Relaxed structures: F-43m AlSb(110) on Fm-3m CaTe(100)

3 cells of AlSb(110) on 4 of CaTe(100), with [001] along [001]; the film is strained by +3.2% and −2.7% in the plane and −0.6% along its normal. The learned potential PET-MAD placed the film on the substrate, for up to three pairs of terminations. DFT then relaxed up to 6 Å on each side of the interface, with the rest of the substrate held and the rest of the film rigid, and the same atoms of each slab alone.

The interface (33 Al, 24 Ca, 33 Sb and 24 Te atoms), relaxed in r2SCAN+rVV10:
114
Lattice="4.497 4.497 0 -8.994 8.994 0 0 0 56" pbc="T T F"
Te -4.494 4.496 7.387
Te 0.003 4.496 7.387
Te -8.991 8.993 7.387
Te -4.494 8.993 7.387
Ca -2.244 2.248 7.551
Ca -6.741 6.745 7.551
Ca -2.244 6.745 7.551
Ca -6.741 11.242 7.551
Te -2.246 2.25 10.644
Te 2.251 2.25 10.644
Ca -4.49 4.5 10.592
Ca 0.007 4.5 10.592
Te -6.743 6.747 10.644
Te -2.246 6.747 10.644
Ca -8.987 8.997 10.592
Ca -4.49 8.997 10.592
Te 0 0 13.797
Ca -2.248 2.248 13.797
Ca 2.249 2.248 13.797
Te -4.497 4.497 13.797
Te 0 4.497 13.797
Ca -6.746 6.745 13.797
Ca -2.248 6.745 13.797
Te -4.497 8.994 13.797
Ca 0 0 16.977
Te -2.248 2.248 16.977
Te 2.249 2.248 16.977
Ca -4.497 4.497 16.977
Ca 0 4.497 16.977
Te -6.746 6.745 16.977
Te -2.248 6.745 16.977
Ca -4.497 8.994 16.977
Ca -2.242 2.261 20.119
Te -0.021 4.538 20.146
Te 4.492 4.499 20.112
Ca -6.739 6.759 20.116
Ca -2.248 6.753 20.097
Te -4.462 8.979 20.144
Ca 2.245 2.251 20.199
Te -4.496 4.503 20.285
Te -2.215 2.264 23.179
Te -6.74 6.789 23.173
Ca -0.002 0.008 23.3
Ca 0.041 4.486 23.256
Ca -4.516 9.045 23.255
Te 2.235 2.244 23.415
Ca -0.033 8.97 23.664
Te -2.303 6.707 24.146
Sb 4.056 4.107 26.598
Sb 0.935 7.113 26.619
Sb -1.937 9.977 26.618
Al -1.695 7.347 26.813
Al 1.59 4.685 27.289
Al -4.364 10.634 27.287
Al 0.556 0.614 28.866
Sb 0.116 3.232 28.925
Al -2.555 3.545 28.898
Sb -2.881 6.171 28.89
Al -5.509 6.494 28.896
Sb -5.821 9.165 28.926
Sb 3.925 3.987 31.047
Al 1.277 4.331 31.095
Sb 0.896 6.958 31.101
Al -1.748 7.308 31.054
Sb -2.097 9.952 31.102
Al -4.725 10.332 31.095
Al 0.516 0.577 33.246
Sb 0.155 3.214 33.246
Al -2.482 3.575 33.246
Sb -2.843 6.212 33.246
Al -5.48 6.573 33.246
Sb -5.841 9.21 33.246
Sb 3.903 3.964 35.412
Al 1.266 4.324 35.412
Sb 0.905 6.962 35.412
Al -1.732 7.322 35.412
Sb -2.093 9.96 35.412
Al -4.73 10.32 35.412
Al 0.516 0.577 37.578
Sb 0.155 3.214 37.578
Al -2.482 3.575 37.578
Sb -2.843 6.212 37.578
Al -5.48 6.573 37.578
Sb -5.841 9.21 37.578
Sb 3.903 3.964 39.744
Al 1.266 4.324 39.744
Sb 0.905 6.962 39.744
Al -1.732 7.322 39.744
Sb -2.093 9.96 39.744
Al -4.73 10.32 39.744
Al 0.516 0.577 41.91
Sb 0.155 3.214 41.91
Al -2.482 3.575 41.91
Sb -2.843 6.212 41.91
Al -5.48 6.573 41.91
Sb -5.841 9.21 41.91
Sb 3.929 3.978 44.095
Al 1.283 4.331 44.058
Sb 0.931 6.976 44.095
Al -1.715 7.329 44.058
Sb -2.067 9.974 44.095
Al -4.713 10.327 44.058
Sb 0.152 3.189 46.206
Sb -2.846 6.187 46.206
Sb -5.844 9.185 46.206
Al 0.507 0.548 46.332
Al -2.491 3.546 46.332
Al -5.489 6.544 46.332
Al 1.619 4.661 47.817
Al -1.379 7.659 47.817
Al -4.377 10.657 47.817
Sb 4.039 4.081 48.637
Sb 1.041 7.079 48.637
Sb -1.957 10.077 48.637

The strained slab of F-43m AlSb(110) alone (33 Al and 33 Sb atoms), relaxed in r2SCAN+rVV10:
66
Lattice="4.497 4.497 0 -8.994 8.994 0 0 0 35.84" pbc="T T F"
Sb 4.038 4.105 6.863
Sb 1.041 7.102 6.863
Sb -1.958 10.099 6.865
Al 1.617 4.682 7.681
Al -1.381 7.679 7.682
Al -4.379 10.679 7.682
Al 0.504 0.566 9.17
Al -2.495 3.564 9.169
Al -5.493 6.562 9.17
Sb 0.148 3.207 9.293
Sb -2.851 6.205 9.294
Sb -5.848 9.203 9.293
Sb 3.922 3.993 11.404
Al 1.277 4.348 11.441
Sb 0.924 6.991 11.403
Al -1.72 7.346 11.442
Sb -2.074 9.989 11.403
Al -4.719 10.344 11.442
Al 0.51 0.593 13.586
Sb 0.15 3.23 13.587
Al -2.488 3.591 13.586
Sb -2.849 6.228 13.587
Al -5.486 6.589 13.586
Sb -5.847 9.226 13.587
Sb 3.897 3.98 15.753
Al 1.26 4.34 15.752
Sb 0.899 6.978 15.753
Al -1.738 7.338 15.752
Sb -2.099 9.976 15.753
Al -4.736 10.336 15.752
Al 0.51 0.593 17.918
Sb 0.15 3.23 17.919
Al -2.488 3.591 17.918
Sb -2.849 6.228 17.919
Al -5.486 6.589 17.918
Sb -5.847 9.226 17.919
Sb 3.897 3.98 20.085
Al 1.26 4.34 20.084
Sb 0.899 6.978 20.085
Al -1.738 7.338 20.084
Sb -2.099 9.976 20.085
Al -4.736 10.336 20.084
Al 0.51 0.593 22.25
Sb 0.15 3.23 22.251
Al -2.488 3.591 22.25
Sb -2.849 6.228 22.251
Al -5.486 6.589 22.25
Sb -5.847 9.226 22.251
Sb 3.924 3.994 24.436
Al 1.277 4.348 24.398
Sb 0.926 6.992 24.436
Al -1.721 7.346 24.398
Sb -2.072 9.99 24.436
Al -4.719 10.344 24.398
Sb 0.146 3.205 26.547
Sb -2.852 6.204 26.547
Sb -5.85 9.201 26.547
Al 0.501 0.564 26.673
Al -2.497 3.562 26.673
Al -5.495 6.56 26.673
Al 1.613 4.677 28.157
Al -1.385 7.675 28.157
Al -4.383 10.673 28.157
Sb 4.033 4.097 28.977
Sb 1.035 7.095 28.977
Sb -1.963 10.093 28.977
